Relaxed structures from a DFT study of these cases:
- an O vacancy near the interface of amorphous SiO2 on amorphous InGaZnO4
- an O vacancy with added N near the interface of amorphous SiO2 on amorphous InGaZnO4

They can include metastable forms and reference structures, such as a clean host or a free molecule. Learned potentials proposed many of the starting structures, and made any amorphous part.

A periodic cell (Ga20In20NO149Si35Zn20, charge -1), relaxed in HSE06:
245
Lattice="11 0 0 0 11 0 0 0 26.3236" pbc="T T T"
Si 9.304 10.068 0.085
O 7.615 9.96 0.167
O 9.744 0.546 0.366
O 6.715 1.892 0.395
O 4.647 3.757 0.545
O 1.549 7.497 0.522
Zn 8.839 2.146 0.598
Zn 0.43 5.804 0.606
Ga 6.274 0.155 0.721
O 2.177 2.511 0.721
O 2.162 10.478 0.807
In 5.389 5.79 0.919
O 9.523 6.051 0.99
O 6.653 7.439 1.106
O 9.985 9.046 1.167
In 8.618 7.598 1.888
Ga 0.927 8.702 1.943
Zn 2.974 3.88 2.004
In 1.911 1.011 2.204
O 9.025 3.213 2.184
O 1.029 4.724 2.194
O 6.049 10.766 2.474
O 4.307 5.393 2.667
O 2.707 8.461 2.848
Zn 4.62 9.379 2.769
Ga 10.666 3.597 2.868
O 10.949 7.472 3.088
O 0.75 10.25 3.11
O 5.976 2.821 3.179
O 0.406 1.982 3.277
O 3.512 10.932 3.347
O 3.102 2.522 3.445
Zn 7.844 2.49 3.501
O 8.155 8.551 3.654
Ga 5.539 4.491 3.798
Zn 3.648 6.983 3.756
O 6.999 5.596 3.923
Zn 0.769 5.891 3.933
Zn 7.401 10.297 3.879
In 5.032 1.19 4.03
Ga 2.231 9.863 4.172
O 8.549 0.829 4.257
O 5.131 8.187 4.273
O 10.329 4.513 4.491
In 10.636 0.615 4.659
In 9.936 8.162 4.784
O 2.406 6.123 4.925
Zn 6.826 7.385 4.871
Ga 2.567 2.201 5.198
O 6.128 10.854 5.262
O 1.746 0.552 5.389
In 8.382 4.936 5.398
O 4.747 4.563 5.454
O 7.291 3.139 5.567
O 2.65 9.007 5.704
O 10.599 9.822 5.704
O 8.576 6.951 5.813
O 4.269 1.882 5.911
Zn 5.031 9.295 6.006
O 0.184 6.994 6.085
O 1.85 3.575 6.215
O 10.123 1.86 6.307
Zn 10.874 3.658 6.335
Ga 3.139 4.973 6.296
In 7.952 1.268 6.391
Ga 1.884 7.529 6.507
Ga 5.622 3.502 6.746
O 6.233 7.944 6.966
O 9.454 4.781 7.266
In 2.017 10.481 7.267
O 3.012 6.4 7.422
O 8.218 10.478 7.372
Ga 10.03 6.608 7.515
O 6.133 1.825 7.619
O 6.601 4.891 7.639
Zn 10.079 9.799 7.589
O 4.232 10.145 7.589
Ga 4.507 0.956 7.685
O 3.976 3.881 7.893
Ga 7.538 8.852 7.881
O 2.739 1.28 8.143
O 9.226 8.111 8.241
O 1.551 8.613 8.15
Zn 10.375 1.657 8.352
O 8.492 2.226 8.436
Zn 5.705 6.647 8.422
O 0.321 10.98 8.447
Ga 2.406 3.017 8.53
Ga 7.963 4.027 8.601
O 0.57 3.255 8.753
O 0.38 6.143 8.766
Ga 6.786 1.505 9.439
In 2.298 6.987 9.382
O 4.345 7.668 9.514
O 6.874 9.171 9.578
O 5.022 0.714 9.691
Ga 10.804 4.681 9.685
Zn 4.83 4.104 9.827
In 4.77 9.619 9.82
O 6.624 3.329 9.917
O 8.964 4.902 9.902
Zn 0.935 9.672 10.018
O 3.134 3.005 10.296
O 3.486 5.541 10.423
O 6.316 6.182 10.372
O 7.694 0.744 10.831
O 2.827 10.16 10.755
In 8.366 9.711 10.893
O 10.318 10.378 10.864
In 3.177 1.133 11.093
O 1.391 7.996 11.082
Ga 7.936 5.848 11.187
O 0.563 4.985 11.333
Ga 4.784 6.691 11.352
O 9.79 2.524 11.462
Zn 2.46 4.36 11.563
O 8.987 7.279 11.656
Ga 10.604 0.914 11.884
In 7.758 2.67 11.853
O 1.299 1.592 12.043
O 4.765 8.598 12.009
O 5.733 2.411 12.278
In 0.136 6.911 12.364
O 7.605 4.648 12.543
Zn 10.629 3.844 12.641
In 2.705 8.892 12.738
O 7.567 9.502 12.785
N 4.531 5.759 12.987
O 3.631 1.158 13.15
O 9.942 0.04 13.433
O 2.103 6.907 13.449
O 2.354 4.216 13.496
Zn 8.496 7.906 13.508
Ga 5.758 9.214 13.518
Si 5.168 1.568 13.554
O 5.949 0.143 13.734
Zn 7.924 0.199 13.742
O 10.223 5.498 13.66
O 10.376 8.386 13.702
In 5.87 4.375 13.809
O 1.374 10.094 13.767
Si 3.102 5.674 13.887
In 1.936 2.134 14.033
O 8.256 2.087 14.009
O 10.871 2.684 14.178
Si 10.842 9.863 14.156
O 6.703 7.816 14.432
O 4.097 9.21 14.526
O 5.205 2.625 14.739
Si 9.474 2.546 14.99
Si 9.758 5.45 15.203
O 6.39 5.326 15.52
O 3.379 5.655 15.499
O 8.68 6.651 15.456
O 9.102 4.019 15.56
Si 7.031 6.748 15.632
O 10.369 10.017 15.72
O 2.113 2.011 16.007
O 0.047 5.67 16.142
Si 4.065 9.683 16.084
O 9.72 1.54 16.23
O 5.382 10.587 16.317
O 2.758 10.511 16.52
O 7.902 10.762 16.507
Si 9.509 0 16.661
Si 3.589 5.125 17.006
O 4.381 3.739 17.066
O 6.665 7.418 17.058
O 4.219 8.45 17.102
Si 2.485 0.991 17.156
Si 6.515 0.188 17.263
O 6.314 1.786 17.407
Si 0.585 5.508 17.636
O 2.102 4.962 17.662
Si 4.963 2.532 17.932
Si 5.268 7.495 17.867
O 3.8 1.414 18.023
O 4.467 6.106 17.963
O 1.295 0.902 18.249
O 9.942 10.751 18.19
O 0.548 6.994 18.291
O 10.602 4.543 18.499
O 6.467 10.548 18.753
Si 10.935 0.694 19.054
O 10.102 2.059 19.289
O 5.727 8.08 19.321
O 5.351 3.098 19.409
O 2.587 8.115 19.602
Si 1.149 7.379 19.721
Si 10.351 3.57 19.758
Si 5.861 9.6 19.897
O 4.337 9.96 20.337
O 0.267 0.022 20.477
O 3.119 3.986 20.467
O 0.163 8.387 20.51
O 1.358 6.03 20.57
O 0.651 3.524 20.703
Si 4.703 3.838 20.666
O 9.111 4.089 20.686
O 5.252 5.351 20.866
Si 3.325 8.824 20.86
Si 1.775 4.577 21.102
O 6.719 9.759 21.249
Si 0.607 9.714 21.338
O 4.043 7.654 21.738
O 2.178 9.577 21.713
O 4.984 2.991 22.013
Si 5.005 6.401 22.065
Si 8.824 3.95 22.269
O 6.47 6.948 22.417
O 7.554 3.004 22.532
O 1.91 4.738 22.697
O 10.831 9.793 22.73
O 8.895 8.02 22.824
Si 6.758 10.346 22.771
O 6.082 0.812 22.874
Si 6.12 2.41 22.991
O 10.155 3.425 23.012
O 8.527 5.398 22.985
O 8.34 10.586 23.077
Si 7.849 6.865 23.205
O 4.362 5.569 23.326
Si 9.429 9.449 23.402
O 6.109 9.341 23.829
Si 2.913 5.076 23.898
O 5.785 2.876 24.507
Si 10.564 3.459 24.583
O 2.364 6.363 24.728
O 0.735 2.38 24.833
O 2.962 3.713 24.784
O 7.581 6.904 24.81
O 9.671 9.383 24.986
O 2.983 0.941 25.093
O 2.828 9.098 25.077
O 10.885 4.952 25.171
O 9.137 3.189 25.337
Si 2.248 2.382 25.43
In 8.694 5.273 25.646
In 6.186 8.447 25.63
Si 2.749 7.592 25.715
Si 3.169 10.5 25.874
Si 5.949 3.21 26.08
O 4.3 7.287 26.191
O 6.87 4.55 26.302
O 4.776 10.325 26.303

A periodic cell (Ga20In20NO149Si35Zn20, charge -1), relaxed in HSE06:
245
Lattice="11 0 0 0 11 0 0 0 26.3236" pbc="T T T"
O 6.869 4.563 -0.001
O 4.763 10.344 -0.002
Si 9.297 10.082 0.072
O 7.608 9.98 0.162
O 9.741 0.564 0.322
O 6.705 1.908 0.401
O 4.637 3.785 0.547
O 1.558 7.519 0.529
Zn 8.837 2.157 0.589
Zn 0.45 5.825 0.576
Ga 6.266 0.172 0.728
O 2.173 2.53 0.715
O 2.15 10.487 0.826
In 5.397 5.812 0.937
O 9.549 6.077 0.986
O 6.679 7.447 1.098
O 9.986 9.079 1.167
In 8.641 7.608 1.903
Ga 0.933 8.744 1.942
Zn 2.992 3.901 2
O 9.031 3.261 2.142
In 1.933 1.045 2.209
O 1.053 4.763 2.17
O 6.053 10.785 2.484
O 4.316 5.428 2.681
Ga 10.671 3.645 2.83
Zn 4.626 9.411 2.776
O 2.716 8.499 2.85
O 10.942 7.531 3.097
O 0.744 10.276 3.146
O 0.407 2.024 3.239
O 5.963 2.854 3.169
O 3.114 2.527 3.426
O 3.532 10.963 3.379
Zn 7.846 2.578 3.483
O 8.135 8.558 3.652
Ga 5.555 4.523 3.815
Zn 3.662 7.017 3.768
Zn 7.452 10.336 3.838
O 7.003 5.649 3.927
Zn 0.787 5.94 3.894
In 5.06 1.224 4.074
O 8.548 0.9 4.195
Ga 2.247 9.895 4.175
O 5.126 8.241 4.303
O 10.312 4.6 4.423
In 10.63 0.665 4.621
In 9.922 8.22 4.795
O 2.395 6.188 4.926
Zn 6.83 7.42 4.897
Ga 2.554 2.213 5.177
O 6.233 10.904 5.287
O 1.702 0.575 5.416
In 8.38 4.97 5.415
O 7.32 3.182 5.518
O 4.758 4.589 5.457
O 2.573 9.066 5.728
O 10.173 9.977 5.733
O 8.591 6.974 5.847
O 4.215 1.831 5.937
Zn 5.097 9.344 6.015
O 1.805 3.634 6.053
O 0.173 7.12 6.104
O 10.132 1.936 6.24
Zn 10.879 3.737 6.212
In 7.957 1.282 6.329
Ga 3.112 4.98 6.284
Ga 1.888 7.565 6.51
Ga 5.596 3.56 6.804
O 6.254 7.973 6.981
O 9.517 4.814 7.259
In 2.086 10.558 7.309
O 2.972 6.42 7.419
Ga 9.996 6.684 7.497
O 6.175 1.911 7.573
O 4.24 10.17 7.552
O 6.659 4.896 7.662
Zn 9.97 9.981 7.669
Ga 4.601 0.964 7.758
O 3.929 3.958 7.787
O 7.979 10.694 7.781
Ga 7.496 8.88 7.971
O 9.227 8.23 8.219
O 1.605 8.687 8.212
Zn 10.533 1.802 8.251
O 0.353 0.071 8.395
O 2.857 1.31 8.39
O 8.62 2.222 8.37
Zn 5.671 6.51 8.417
Ga 7.992 3.972 8.619
Ga 2.589 3.108 8.689
O 0.738 3.33 8.828
O 0.323 6.259 8.791
Ga 7.098 1.242 9.292
In 2.292 7.021 9.377
O 4.422 7.583 9.49
O 5.263 0.58 9.615
Ga 10.819 4.744 9.646
O 6.9 8.908 9.716
In 4.842 9.537 9.836
O 6.848 3.096 9.93
O 8.97 4.917 9.886
Zn 0.972 9.617 9.971
O 3.372 3.052 10.437
O 6.184 5.801 10.482
O 3.245 5.672 10.576
Zn 5.213 3.827 10.671
O 2.918 10.103 10.732
O 10.359 10.264 10.805
O 7.832 0.566 10.864
In 3.151 1.087 11.002
In 8.441 9.487 10.963
O 1.392 8.018 11.143
Ga 7.908 5.746 11.219
O 0.497 4.965 11.346
O 9.824 2.463 11.412
Ga 4.699 6.6 11.373
Zn 2.382 4.338 11.599
O 8.901 7.231 11.672
Ga 10.599 0.83 11.779
In 7.808 2.516 11.816
O 1.299 1.52 11.955
O 4.768 8.471 12.034
O 5.714 2.419 12.194
In 0.196 6.859 12.391
Zn 10.553 3.81 12.615
O 7.672 4.512 12.571
In 2.715 8.848 12.74
O 7.59 9.399 12.869
N 4.559 5.548 12.975
O 3.618 1.157 13.081
O 9.959 10.987 13.362
Si 5.155 1.535 13.475
O 2.307 4.148 13.532
O 2.169 6.831 13.454
Ga 5.771 9.137 13.516
O 5.935 0.108 13.585
Zn 8.513 7.8 13.579
Zn 7.926 0.133 13.696
O 10.214 5.476 13.663
O 10.395 8.341 13.68
O 1.391 10.067 13.774
In 5.978 4.325 13.905
Si 3.127 5.563 13.895
In 1.9 2.05 13.979
O 8.248 2.01 14.002
O 10.855 2.638 14.138
Si 10.848 9.829 14.121
O 6.669 7.717 14.475
O 4.116 9.18 14.519
O 5.277 2.542 14.694
Si 9.473 2.491 14.967
Si 9.769 5.397 15.208
O 9.096 3.968 15.533
O 3.419 5.608 15.503
O 8.697 6.61 15.474
O 6.432 5.262 15.628
Si 7.048 6.701 15.693
O 10.347 9.983 15.677
O 2.136 1.943 15.953
O 0.061 5.603 16.14
Si 4.091 9.656 16.077
O 9.733 1.501 16.215
O 5.396 10.591 16.268
O 2.773 10.457 16.528
O 7.905 10.732 16.511
Si 9.512 10.963 16.644
Si 3.61 5.093 17.014
Si 2.495 0.95 17.129
O 4.399 3.704 17.063
O 6.71 7.378 17.12
O 4.281 8.433 17.101
Si 6.515 0.165 17.253
O 6.324 1.762 17.422
Si 0.599 5.468 17.637
O 2.12 4.933 17.665
Si 4.966 2.499 17.941
Si 5.293 7.466 17.896
O 3.803 1.381 18.005
O 4.479 6.082 17.971
O 1.3 0.885 18.218
O 9.962 10.712 18.167
O 0.547 6.963 18.272
O 10.617 4.506 18.499
O 6.44 10.506 18.732
Si 10.948 0.665 19.031
O 10.112 2.026 19.275
O 5.333 3.065 19.422
O 5.724 8.053 19.356
O 2.572 8.091 19.589
Si 1.133 7.357 19.707
Si 10.356 3.534 19.757
Si 5.844 9.586 19.904
O 4.316 9.939 20.328
O 3.112 3.984 20.477
O 0.146 8.366 20.493
O 0.284 10.996 20.454
O 1.333 6.007 20.557
O 0.65 3.497 20.713
Si 4.695 3.82 20.677
O 9.105 4.049 20.669
O 5.26 5.329 20.87
Si 3.309 8.797 20.851
Si 1.763 4.566 21.109
Si 0.596 9.689 21.326
O 6.698 9.78 21.251
O 4.027 7.628 21.724
O 2.163 9.539 21.711
O 4.968 2.978 22.026
Si 5.001 6.387 22.061
Si 8.814 3.942 22.255
O 6.457 6.954 22.412
O 7.542 3 22.528
O 1.898 4.754 22.701
O 10.814 9.787 22.713
O 8.881 8.021 22.81
Si 6.746 10.351 22.78
O 6.071 0.815 22.905
O 8.519 5.4 22.937
Si 6.111 2.414 23.006
O 10.146 3.426 23.003
O 8.33 10.587 23.075
Si 7.843 6.857 23.189
O 4.358 5.562 23.323
Si 9.416 9.446 23.394
O 6.101 9.339 23.832
Si 2.908 5.08 23.901
O 5.784 2.899 24.517
Si 10.553 3.471 24.573
O 2.372 6.368 24.741
O 0.724 2.392 24.827
O 2.958 3.713 24.775
O 7.584 6.891 24.796
O 9.656 9.373 24.979
O 2.965 0.944 25.099
O 2.825 9.111 25.087
O 10.878 4.965 25.155
O 9.125 3.207 25.326
Si 2.236 2.39 25.427
In 6.202 8.45 25.632
In 8.692 5.282 25.667
Si 2.758 7.605 25.723
Si 3.16 10.51 25.888
Si 5.942 3.229 26.092
O 4.31 7.304 26.195

A periodic cell (Ga20In20O150Si35Zn20), relaxed in r2SCAN:
245
Lattice="11 0 0 0 11 0 0 0 26.3236" pbc="T T T"
Si 9.381 10.105 0.044
O 4.804 10.34 0.01
O 7.686 10.014 0.088
O 9.848 0.569 0.391
O 6.808 1.929 0.513
Zn 0.514 5.807 0.518
O 1.568 7.52 0.476
Zn 8.917 2.146 0.642
O 4.678 3.76 0.632
Ga 6.341 0.177 0.701
O 2.174 2.538 0.704
O 2.154 10.473 0.783
In 5.436 5.842 0.954
O 9.625 6.047 0.978
O 6.72 7.485 1.114
O 10.04 9.048 1.109
In 8.704 7.575 1.916
Ga 0.914 8.754 1.871
Zn 3.025 3.919 1.965
O 9.087 3.327 2.138
O 1.12 4.794 2.146
In 1.925 1.043 2.167
O 6.067 10.801 2.449
Zn 4.615 9.422 2.619
O 4.295 5.463 2.677
Ga 10.735 3.684 2.818
O 2.683 8.494 2.788
O 6.003 2.916 3.142
O 10.936 7.545 3.083
O 0.725 10.289 3.118
O 0.485 2.082 3.284
O 3.527 10.963 3.31
O 3.161 2.566 3.414
Zn 7.87 2.605 3.419
O 8.175 8.585 3.647
Zn 3.656 7.051 3.714
Ga 5.574 4.582 3.765
O 7.035 5.71 3.84
Zn 0.834 5.986 3.827
Zn 7.462 10.346 3.77
In 5.054 1.262 3.972
O 8.572 0.919 4.106
Ga 2.256 9.871 4.108
O 5.12 8.287 4.176
O 10.412 4.629 4.44
In 10.642 0.655 4.576
Zn 6.838 7.479 4.787
In 9.962 8.245 4.819
O 2.409 6.202 4.929
Ga 2.527 2.228 5.123
O 6.248 10.958 5.221
In 8.447 5.028 5.301
O 1.718 0.577 5.378
O 4.803 4.647 5.445
O 7.354 3.24 5.513
O 2.6 9.047 5.675
Zn 5.062 9.429 5.835
O 10.165 10.011 5.785
O 4.213 1.899 5.882
O 8.595 7.019 5.877
In 7.975 1.252 6.22
O 10.149 1.942 6.207
O 1.881 3.594 6.241
Zn 10.892 3.744 6.232
Ga 3.147 4.987 6.2
O 0.205 7.115 6.162
Ga 1.942 7.554 6.527
Ga 5.719 3.566 6.694
O 6.165 8.011 6.798
O 9.478 4.816 7.245
In 2.043 10.539 7.231
O 3.136 6.392 7.416
O 4.239 10.22 7.449
O 6.207 1.872 7.45
Ga 9.986 6.681 7.518
Ga 4.556 1.051 7.603
O 6.608 4.961 7.659
Zn 9.898 9.984 7.712
Zn 5.289 6.548 7.842
O 7.896 10.668 7.769
O 4.091 3.956 7.921
Ga 7.44 8.797 7.869
Zn 10.519 1.765 8.207
O 1.701 8.63 8.184
O 2.816 1.359 8.334
O 8.622 2.211 8.349
O 9.175 8.212 8.282
O 0.355 0.034 8.384
Ga 2.485 3.18 8.524
Ga 8.041 4.006 8.476
O 0.646 3.32 8.786
O 0.333 6.205 8.839
Ga 7.087 1.149 9.08
O 4.406 7.516 9.376
O 5.176 0.676 9.526
In 2.251 6.96 9.465
In 4.758 9.587 9.525
O 6.749 8.837 9.596
Ga 10.824 4.692 9.731
O 6.729 3.115 9.756
Zn 5.053 4.055 9.842
O 8.955 4.842 9.887
Zn 0.94 9.639 9.876
O 3.265 3.254 10.352
In 3.187 1.153 10.629
O 2.94 10.088 10.584
O 10.22 10.168 10.634
O 7.733 0.519 10.731
O 6.09 5.619 10.838
In 8.345 9.358 10.808
Ga 4.817 6.885 11.104
O 1.341 8.069 11.062
Ga 7.898 5.666 11.203
O 3.226 5.971 11.167
O 9.773 2.412 11.423
O 1.215 1.328 11.473
In 7.733 2.504 11.456
O 0.509 4.943 11.457
Ga 10.453 0.71 11.588
O 8.785 7.203 11.592
Zn 2.426 4.358 11.796
O 4.776 8.484 12.06
In 0.113 6.97 12.347
O 8.097 4.369 12.548
O 5.943 2.618 12.604
Zn 10.253 3.906 12.617
In 2.716 9.073 12.566
O 7.484 9.499 12.735
O 3.677 1.044 12.771
O 10.146 8.627 13.238
O 10.05 0.125 13.386
Si 5.07 1.508 13.431
Zn 8.41 7.892 13.447
Zn 8.071 0.167 13.53
In 1.548 1.499 13.51
O 2.537 3.439 13.545
Ga 5.764 9.253 13.49
O 1.399 10.434 13.624
O 5.996 0.231 13.738
O 10.243 5.608 13.743
O 1.647 7.662 13.772
O 10.887 2.714 14.133
In 6.914 3.743 14.197
Si 10.992 9.678 14.169
O 8.187 2.015 14.275
O 6.671 7.742 14.372
O 4.147 9.337 14.487
O 4.758 2.545 14.748
O 0.973 8.368 14.88
Si 9.575 2.475 15.038
Si 3.317 3.353 14.954
O 6.265 5.256 15.296
Si 9.776 5.464 15.263
O 9.053 3.989 15.486
O 3.422 4.819 15.613
O 8.603 6.558 15.577
Si 6.951 6.674 15.568
O 10.292 9.974 15.635
O 2.453 2.281 15.887
Si 4.095 9.82 16.028
O 0.043 5.511 16.233
O 9.891 1.518 16.288
O 5.439 10.683 16.315
O 2.802 10.756 16.344
O 7.977 10.778 16.632
Si 9.589 10.959 16.669
O 6.464 7.293 16.969
Si 2.603 1.164 17.109
O 4.153 8.631 17.108
Si 3.562 4.962 17.237
Si 6.575 0.188 17.321
O 6.409 1.802 17.512
O 4.614 3.786 17.539
Si 0.56 5.405 17.74
O 2.056 4.764 17.81
Si 5.127 7.572 17.831
O 4.213 6.252 17.908
O 1.284 1.207 18.011
O 3.865 1.416 18.087
Si 5.108 2.446 18.242
O 10.147 10.691 18.155
O 0.593 6.92 18.307
O 10.534 4.479 18.581
O 6.424 10.551 18.794
Si 0.083 0.717 18.984
O 5.686 8.085 19.271
O 10.141 1.972 19.371
O 2.615 8.092 19.627
Si 1.176 7.351 19.737
O 5.461 2.812 19.768
Si 10.339 3.496 19.85
Si 5.835 9.578 19.933
O 0.67 10.988 20.288
O 3.159 3.935 20.431
O 4.32 9.935 20.401
O 0.177 8.382 20.483
O 1.39 5.998 20.584
O 9.065 3.983 20.73
O 0.673 3.499 20.751
Si 4.705 3.748 20.849
O 5.302 5.254 20.934
Si 3.344 8.758 20.924
Si 1.825 4.545 21.113
Si 0.674 9.714 21.283
O 6.725 9.715 21.259
O 4.106 7.579 21.734
O 2.183 9.438 21.818
Si 5.095 6.359 22.11
O 4.831 3.003 22.265
Si 8.784 3.914 22.324
O 6.563 6.942 22.377
O 10.744 9.984 22.544
O 7.453 3.05 22.606
O 2.036 4.712 22.691
O 6.032 0.793 22.844
O 8.965 8.051 22.815
Si 6.715 10.325 22.785
O 10.124 3.346 23.017
O 8.595 5.402 22.989
Si 6.061 2.376 23.11
O 8.28 10.595 23.125
Si 7.929 6.88 23.207
O 4.473 5.574 23.405
Si 9.449 9.515 23.36
O 6.037 9.309 23.812
Si 2.997 5.08 23.926
O 5.781 2.745 24.649
Si 10.591 3.431 24.576
O 2.408 6.384 24.695
O 0.789 2.369 24.778
O 3.024 3.729 24.821
O 7.649 6.933 24.807
O 9.807 9.48 24.924
O 2.875 9.117 25.049
O 3.033 0.953 25.092
O 10.936 4.938 25.114
Si 2.285 2.39 25.419
O 9.175 3.172 25.359
In 6.228 8.458 25.636
In 8.735 5.265 25.668
Si 2.788 7.612 25.695
Si 3.2 10.508 25.869
Si 5.986 3.208 26.185
O 4.333 7.311 26.194
O 6.883 4.577 26.292
